Relaxed surfaces of La11V4O26 (P-1)

Miller indices refer to the conventional cell with roughly a = 7.1 Å, b = 10.3 Å, c = 10.4 Å, alpha = 77.3°, beta = 71.4°, gamma = 69.8°. A slab's termination, or an adsorbate's site, needn't be the most stable one. Unless it was free, the lattice is the bulk crystal's, which may come from another functional.

A (010) slab with H2O added as an adsorbate (2 H, 11 La, 27 O and 4 V atoms, net moment 1 μB), relaxed in r2SCAN with the first 26 atoms held:
44
Lattice="7.0857 0 0 -3.2477 9.7582 0 0 0 24.4237" pbc="T T F"
O 4.673 0.805 7.011
O -1.098 5.576 7.302
O -2.138 8.233 7.339
La 2.484 0.644 7.742
La 5.804 2.785 7.672
O 2.649 6.018 7.68
La 2.616 8.657 7.721
O 3.378 3.2 7.942
V -1.104 7.038 8.093
O 0.129 0.966 8.252
O 0.286 8.194 8.336
O 0.781 4.045 8.438
V 2.403 4.549 8.432
O 5.73 2.81 9.939
O -1.308 6.695 9.866
O 2.599 0.876 10.015
O 2.628 8.594 10.021
O 2.656 4.762 10.154
La 0.071 0.783 10.647
La -0.011 4.754 10.78
La 0.246 8.641 10.962
La 3.75 2.769 11.144
La 3.668 6.74 11.277
O 1.083 2.761 11.769
O 1.14 6.647 11.908
O -2.136 8.687 11.902
O 5.087 4.718 11.971
O 5.071 0.878 12.15
V 1.347 2.963 13.49
O 2.987 3.412 13.48
O 0.206 9.014 13.552
O 3.623 6.577 13.659
V 4.796 0.399 13.873
O 0.383 4.324 13.978
O 1.049 1.493 14.228
La 1.262 6.821 14.189
La -2.14 8.629 14.202
La 5.02 4.81 14.285
O 2.6 8.975 14.615
O 4.635 1.726 14.87
O -0.934 6.748 14.931
H 4.037 2.755 15.89
O 3.874 3.634 16.37
H 4.184 3.502 17.268

A (010) slab (11 La, 26 O and 4 V atoms, net moment 1 μB), relaxed in r2SCAN with the first 26 atoms held:
41
Lattice="7.0857 0 0 -3.2477 9.7582 0 0 0 24.4237" pbc="T T F"
O 4.673 0.805 7.011
O -1.098 5.576 7.302
O -2.138 8.233 7.339
La 2.484 0.644 7.742
La 5.804 2.785 7.672
O 2.649 6.018 7.68
La 2.616 8.657 7.721
O 3.378 3.2 7.942
V -1.104 7.038 8.093
O 0.129 0.966 8.252
O 0.286 8.194 8.336
O 0.781 4.045 8.438
V 2.403 4.549 8.432
O 5.73 2.81 9.939
O -1.308 6.695 9.866
O 2.599 0.876 10.015
O 2.628 8.594 10.021
O 2.656 4.762 10.154
La 0.071 0.783 10.647
La -0.011 4.754 10.78
La 0.246 8.641 10.962
La 3.75 2.769 11.144
La 3.668 6.74 11.277
O 1.083 2.761 11.769
O 1.14 6.647 11.908
O -2.136 8.687 11.902
O 5.097 4.712 11.987
O 5.049 0.832 12.065
V 1.338 2.973 13.491
O 2.962 3.477 13.483
O 0.205 9.083 13.586
O 3.611 6.558 13.674
V 4.841 0.484 13.835
O 0.363 4.322 13.984
O 1.092 1.505 14.244
La 1.255 6.878 14.182
La -2.125 8.623 14.204
La 5.023 4.738 14.252
O 4.828 1.941 14.634
O 2.629 9.048 14.585
O -0.933 6.716 14.916
